Relaxed structures from a DFT study of CH3CHCH2 adsorbed on Mo/Si-terminated tetragonal MoSi2(110)

They can include metastable forms and reference structures, such as a clean host or a free molecule. Learned potentials proposed many of the starting structures, and made any amorphous part.

A slab (C3H6Mo28Si56), relaxed in rev-vdW-DF2 with the first 42 atoms held:
93
Lattice="12.0174 0 0 -6.0044 10.4182 0 0 0 25" pbc="T T F"
Si 10.746 0.245 6
Mo 8.155 0.744 6
Si 5.564 1.243 6
Si 3.021 1.733 6
Mo 0.43 2.232 6
Si 9.857 2.732 6
Si 7.314 3.222 6
Mo 4.723 3.721 6
Si 2.132 4.22 6
Si -0.411 4.71 6
Mo -3.002 5.209 6
Si 6.424 5.708 6
Si 3.881 6.198 6
Mo 1.29 6.697 6
Si -1.301 7.197 6
Si -3.844 7.686 6
Mo 5.583 8.186 6
Si 2.992 8.685 6
Si 0.449 9.175 6
Mo -2.142 9.674 6
Si -4.733 10.173 6
Mo 0 0 8.274
Si 9.426 0.499 8.274
Si 6.884 0.989 8.274
Mo 4.293 1.488 8.274
Si 1.702 1.988 8.274
Si -0.841 2.477 8.274
Mo 8.585 2.977 8.274
Si 5.994 3.476 8.274
Si 3.451 3.966 8.274
Mo 0.86 4.465 8.274
Si -1.731 4.964 8.274
Si 7.744 5.454 8.274
Mo 5.153 5.953 8.274
Si 2.562 6.452 8.274
Si 0.019 6.942 8.274
Mo -2.572 7.441 8.274
Si 6.854 7.941 8.274
Si 4.312 8.431 8.274
Mo 1.721 8.93 8.274
Si -0.871 9.429 8.274
Si -3.413 9.919 8.274
Mo 8.154 0.743 10.513
Mo 0.431 2.232 10.515
Mo 4.724 3.721 10.513
Mo -2.997 5.23 10.533
Mo 1.291 6.698 10.521
Mo 5.582 8.184 10.519
Mo -2.147 9.655 10.531
Si 10.744 0.245 10.568
Si 5.564 1.244 10.565
Si 3.022 1.735 10.567
Si 9.857 2.73 10.568
Si 7.315 3.22 10.566
Si 2.133 4.22 10.568
Si -0.408 4.71 10.568
Si 6.421 5.707 10.562
Si 3.879 6.197 10.572
Si -1.301 7.197 10.575
Si -3.846 7.688 10.569
Si 2.994 8.685 10.572
Si 0.451 9.175 10.565
Si -4.736 10.173 10.564
Mo 4.294 1.488 12.716
Mo 8.586 2.978 12.717
Mo 0.861 4.466 12.72
Mo 5.159 5.947 12.717
Mo 1.716 8.934 12.717
Mo 6.012 10.415 12.716
Si 9.397 0.494 12.822
Si 6.913 0.993 12.822
Si 1.676 1.992 12.828
Si -0.812 2.471 12.826
Si 5.966 3.471 12.823
Si 3.479 3.97 12.818
Si -1.747 4.94 12.818
Si 7.746 5.43 12.805
Si 2.534 6.464 12.836
Si 0.037 6.945 12.828
Si 6.842 7.934 12.82
Si 4.343 8.419 12.837
Si -0.875 9.451 12.808
Si -3.398 9.94 12.81
Mo -2.574 7.448 12.861
C -1.849 7.356 15.156
C -3.243 7.459 15.246
H -1.363 6.39 15.303
H 8.216 6.524 15.366
H -1.24 8.221 15.438
H -4.935 8.821 15.513
H -3.33 9.585 15.673
C -3.903 8.664 15.865
H -3.953 8.521 16.959

A slab (C3H6Mo28Si56), relaxed in rev-vdW-DF2 with the first 42 atoms held:
93
Lattice="12.0174 0 0 -6.0044 10.4182 0 0 0 25" pbc="T T F"
Si 10.746 0.245 6
Mo 8.155 0.744 6
Si 5.564 1.243 6
Si 3.021 1.733 6
Mo 0.43 2.232 6
Si 9.857 2.732 6
Si 7.314 3.222 6
Mo 4.723 3.721 6
Si 2.132 4.22 6
Si -0.411 4.71 6
Mo -3.002 5.209 6
Si 6.424 5.708 6
Si 3.881 6.198 6
Mo 1.29 6.697 6
Si -1.301 7.197 6
Si -3.844 7.686 6
Mo 5.583 8.186 6
Si 2.992 8.685 6
Si 0.449 9.175 6
Mo -2.142 9.674 6
Si -4.733 10.173 6
Mo 0 0 8.274
Si 9.426 0.499 8.274
Si 6.884 0.989 8.274
Mo 4.293 1.488 8.274
Si 1.702 1.988 8.274
Si -0.841 2.477 8.274
Mo 8.585 2.977 8.274
Si 5.994 3.476 8.274
Si 3.451 3.966 8.274
Mo 0.86 4.465 8.274
Si -1.731 4.964 8.274
Si 7.744 5.454 8.274
Mo 5.153 5.953 8.274
Si 2.562 6.452 8.274
Si 0.019 6.942 8.274
Mo -2.572 7.441 8.274
Si 6.854 7.941 8.274
Si 4.312 8.431 8.274
Mo 1.721 8.93 8.274
Si -0.871 9.429 8.274
Si -3.413 9.919 8.274
Si 10.761 0.247 10.545
Si 5.549 1.242 10.543
Mo 0.437 2.239 10.505
Mo 4.728 3.721 10.52
Mo -3.001 5.217 10.507
Mo 1.289 6.689 10.505
Mo 5.577 8.186 10.521
Mo -2.149 9.668 10.504
Mo 8.156 0.743 10.627
Si 3.012 1.736 10.557
Si 9.862 2.751 10.575
Si 7.316 3.232 10.594
Si 2.139 4.223 10.56
Si -0.413 4.714 10.561
Si 6.423 5.709 10.566
Si 3.883 6.197 10.565
Si -1.299 7.194 10.56
Si -3.852 7.685 10.561
Si 2.989 8.675 10.594
Si 0.443 9.155 10.575
Si -4.724 10.171 10.556
Mo 0.031 0.008 12.693
Mo 4.267 1.483 12.694
Mo 0.873 4.474 12.705
Mo 5.152 5.954 12.724
Mo -2.585 7.435 12.704
Si 9.571 0.532 12.844
Si 6.742 0.951 12.842
Si 1.689 2 12.821
Si -0.769 2.5 12.792
Mo 8.615 3.038 12.757
Si 3.482 3.956 12.819
Si -1.742 4.977 12.813
Si 7.762 5.447 12.8
Si 2.545 6.463 12.797
Si 0.026 6.929 12.807
Si 6.823 7.952 12.822
Mo 1.686 8.87 12.756
Si -0.943 9.41 12.796
Si -3.399 9.908 12.819
Si 5.974 3.465 12.861
Si 4.33 8.444 12.862
C 7.505 0.363 14.531
C 8.833 1.089 14.567
H 8.599 2.221 14.659
H 1.688 9.658 14.707
H 6.781 0.598 15.336
H 10.721 1.327 15.643
C 9.758 0.802 15.747
H 3.964 10.139 15.805
H 9.296 1.115 16.698

A slab (C3H6Mo28Si56), relaxed in rev-vdW-DF2 with the first 42 atoms held:
93
Lattice="12.0174 0 0 -6.0044 10.4182 0 0 0 25" pbc="T T F"
Si 10.746 0.245 6
Mo 8.155 0.744 6
Si 5.564 1.243 6
Si 3.021 1.733 6
Mo 0.43 2.232 6
Si 9.857 2.732 6
Si 7.314 3.222 6
Mo 4.723 3.721 6
Si 2.132 4.22 6
Si -0.411 4.71 6
Mo -3.002 5.209 6
Si 6.424 5.708 6
Si 3.881 6.198 6
Mo 1.29 6.697 6
Si -1.301 7.197 6
Si -3.844 7.686 6
Mo 5.583 8.186 6
Si 2.992 8.685 6
Si 0.449 9.175 6
Mo -2.142 9.674 6
Si -4.733 10.173 6
Mo 0 0 8.274
Si 9.426 0.499 8.274
Si 6.884 0.989 8.274
Mo 4.293 1.488 8.274
Si 1.702 1.988 8.274
Si -0.841 2.477 8.274
Mo 8.585 2.977 8.274
Si 5.994 3.476 8.274
Si 3.451 3.966 8.274
Mo 0.86 4.465 8.274
Si -1.731 4.964 8.274
Si 7.744 5.454 8.274
Mo 5.153 5.953 8.274
Si 2.562 6.452 8.274
Si 0.019 6.942 8.274
Mo -2.572 7.441 8.274
Si 6.854 7.941 8.274
Si 4.312 8.431 8.274
Mo 1.721 8.93 8.274
Si -0.871 9.429 8.274
Si -3.413 9.919 8.274
Mo 8.15 0.724 10.533
Mo 0.428 2.232 10.513
Mo 4.722 3.721 10.515
Mo -3.001 5.211 10.513
Mo 1.296 6.717 10.531
Mo 5.584 8.187 10.52
Mo -2.143 9.674 10.521
Si 10.749 0.246 10.563
Si 5.561 1.243 10.567
Si 3.02 1.733 10.568
Si 9.856 2.733 10.566
Si 7.314 3.224 10.567
Si 2.132 4.218 10.567
Si -0.411 4.709 10.565
Si 6.427 5.708 10.568
Si 3.885 6.199 10.563
Si -1.302 7.197 10.565
Si -3.845 7.686 10.572
Si 2.995 8.684 10.569
Si 0.449 9.175 10.575
Si -4.731 10.174 10.572
Mo 12.012 0.006 12.717
Mo 4.293 1.488 12.719
Mo 8.585 2.977 12.717
Mo 0.86 4.465 12.716
Mo 5.154 5.956 12.716
Mo -2.566 7.439 12.717
Si 9.424 0.525 12.806
Si 6.9 1.013 12.815
Si 1.674 1.982 12.817
Si -0.813 2.482 12.823
Si 5.966 3.482 12.825
Si 3.478 3.962 12.827
Si -1.76 4.961 12.822
Si 7.774 5.461 12.822
Si 2.547 6.432 12.806
Si 0.024 6.919 12.81
Si 6.823 7.953 12.837
Si 4.324 8.436 12.822
Si -0.887 9.428 12.83
Si -3.385 9.908 12.836
Mo 1.723 8.922 12.861
C 2.395 8.876 15.246
C 1.007 9.049 15.157
H 0.572 10.04 15.306
H 0.356 8.217 15.438
H 3 9.781 15.364
H 4.014 7.425 15.505
H 2.371 6.748 15.679
C 2.994 7.638 15.864
H 3.057 7.78 16.957

A slab (C3H6Mo28Si56), relaxed in rev-vdW-DF2 with the first 42 atoms held:
93
Lattice="12.0174 0 0 -6.0044 10.4182 0 0 0 25" pbc="T T F"
Si 10.746 0.245 6
Mo 8.155 0.744 6
Si 5.564 1.243 6
Si 3.021 1.733 6
Mo 0.43 2.232 6
Si 9.857 2.732 6
Si 7.314 3.222 6
Mo 4.723 3.721 6
Si 2.132 4.22 6
Si -0.411 4.71 6
Mo -3.002 5.209 6
Si 6.424 5.708 6
Si 3.881 6.198 6
Mo 1.29 6.697 6
Si -1.301 7.197 6
Si -3.844 7.686 6
Mo 5.583 8.186 6
Si 2.992 8.685 6
Si 0.449 9.175 6
Mo -2.142 9.674 6
Si -4.733 10.173 6
Mo 0 0 8.274
Si 9.426 0.499 8.274
Si 6.884 0.989 8.274
Mo 4.293 1.488 8.274
Si 1.702 1.988 8.274
Si -0.841 2.477 8.274
Mo 8.585 2.977 8.274
Si 5.994 3.476 8.274
Si 3.451 3.966 8.274
Mo 0.86 4.465 8.274
Si -1.731 4.964 8.274
Si 7.744 5.454 8.274
Mo 5.153 5.953 8.274
Si 2.562 6.452 8.274
Si 0.019 6.942 8.274
Mo -2.572 7.441 8.274
Si 6.854 7.941 8.274
Si 4.312 8.431 8.274
Mo 1.721 8.93 8.274
Si -0.871 9.429 8.274
Si -3.413 9.919 8.274
Mo 8.156 0.746 10.513
Mo 0.435 2.252 10.531
Mo 4.724 3.723 10.52
Mo -3.003 5.208 10.521
Mo 1.285 6.677 10.533
Mo 5.581 8.185 10.513
Mo -2.143 9.675 10.515
Si 10.746 0.245 10.565
Si 5.566 1.244 10.568
Si 3.025 1.734 10.564
Si 9.855 2.732 10.565
Si 7.311 3.221 10.572
Si 2.134 4.219 10.569
Si -0.411 4.71 10.575
Si 6.427 5.71 10.572
Si 3.884 6.199 10.562
Si -1.304 7.197 10.567
Si -3.845 7.687 10.568
Si 2.991 8.687 10.566
Si 0.449 9.177 10.568
Si -4.733 10.171 10.568
Mo -0.001 0.001 12.716
Mo 4.293 1.492 12.716
Mo 8.59 2.974 12.717
Mo 5.147 5.959 12.717
Mo -2.572 7.441 12.719
Mo 1.72 8.93 12.717
Si 9.397 0.496 12.822
Si 6.913 0.996 12.822
Si 1.687 1.968 12.809
Si -0.837 2.456 12.809
Si 5.963 3.488 12.837
Si 3.463 3.973 12.821
Si -1.748 4.963 12.829
Si 7.771 5.443 12.837
Si 2.56 6.478 12.805
Si 0.035 6.967 12.816
Si 6.827 7.936 12.817
Si 4.34 8.436 12.823
Si -0.899 9.436 12.826
Si -3.388 9.915 12.828
Mo 0.863 4.459 12.862
C 1.534 4.442 15.247
C 0.142 4.577 15.157
H -0.32 5.555 15.303
H -0.486 3.728 15.44
H 2.113 5.364 15.363
H 3.194 3.042 15.515
H 1.572 2.316 15.682
C 2.167 3.224 15.869
H 2.222 3.371 16.963

A slab (C3H6Mo28Si56), relaxed in rev-vdW-DF2 with the first 42 atoms held:
93
Lattice="12.0174 0 0 -6.0044 10.4182 0 0 0 25" pbc="T T F"
Si 10.746 0.245 6
Mo 8.155 0.744 6
Si 5.564 1.243 6
Si 3.021 1.733 6
Mo 0.43 2.232 6
Si 9.857 2.732 6
Si 7.314 3.222 6
Mo 4.723 3.721 6
Si 2.132 4.22 6
Si -0.411 4.71 6
Mo -3.002 5.209 6
Si 6.424 5.708 6
Si 3.881 6.198 6
Mo 1.29 6.697 6
Si -1.301 7.197 6
Si -3.844 7.686 6
Mo 5.583 8.186 6
Si 2.992 8.685 6
Si 0.449 9.175 6
Mo -2.142 9.674 6
Si -4.733 10.173 6
Mo 0 0 8.274
Si 9.426 0.499 8.274
Si 6.884 0.989 8.274
Mo 4.293 1.488 8.274
Si 1.702 1.988 8.274
Si -0.841 2.477 8.274
Mo 8.585 2.977 8.274
Si 5.994 3.476 8.274
Si 3.451 3.966 8.274
Mo 0.86 4.465 8.274
Si -1.731 4.964 8.274
Si 7.744 5.454 8.274
Mo 5.153 5.953 8.274
Si 2.562 6.452 8.274
Si 0.019 6.942 8.274
Mo -2.572 7.441 8.274
Si 6.854 7.941 8.274
Si 4.312 8.431 8.274
Mo 1.721 8.93 8.274
Si -0.871 9.429 8.274
Si -3.413 9.919 8.274
Mo 8.154 0.743 10.52
Mo 0.425 2.213 10.531
Mo 4.722 3.719 10.513
Mo -3.002 5.209 10.515
Mo 1.292 6.698 10.513
Mo 5.588 8.206 10.533
Mo -2.141 9.675 10.521
Si 10.744 0.246 10.569
Si 5.566 1.244 10.572
Si 3.023 1.733 10.565
Si 9.853 2.731 10.564
Si 7.312 3.221 10.568
Si 2.132 4.221 10.565
Si -0.411 4.712 10.567
Si 6.425 5.706 10.568
Si 3.882 6.197 10.566
Si -1.299 7.196 10.568
Si -3.84 7.687 10.567
Si 2.989 8.684 10.562
Si 0.447 9.174 10.572
Si -4.733 10.173 10.575
Mo 4.288 1.492 12.717
Mo 8.585 2.973 12.716
Mo 0.861 4.464 12.716
Mo 5.154 5.954 12.717
Mo -2.572 7.442 12.719
Mo 1.726 8.924 12.717
Si 9.415 0.493 12.822
Si 6.915 0.977 12.837
Si 1.697 2.01 12.809
Si -0.826 2.498 12.808
Si 5.965 3.469 12.822
Si 3.481 3.969 12.823
Si -1.757 4.968 12.828
Si 7.773 5.447 12.826
Si 2.534 6.447 12.823
Si 0.047 6.947 12.817
Si 6.839 7.917 12.816
Si 4.314 8.406 12.805
Si -0.898 9.44 12.837
Si -3.396 9.921 12.829
Mo -0.002 0.006 12.861
C 11.348 0.035 15.246
C -5.283 10.309 15.155
H -4.826 9.329 15.303
H 1.354 0.738 15.437
H 4.759 9.535 15.366
H 9.697 1.447 15.512
H -0.693 2.162 15.678
C 10.723 1.258 15.866
H 10.667 1.114 16.96
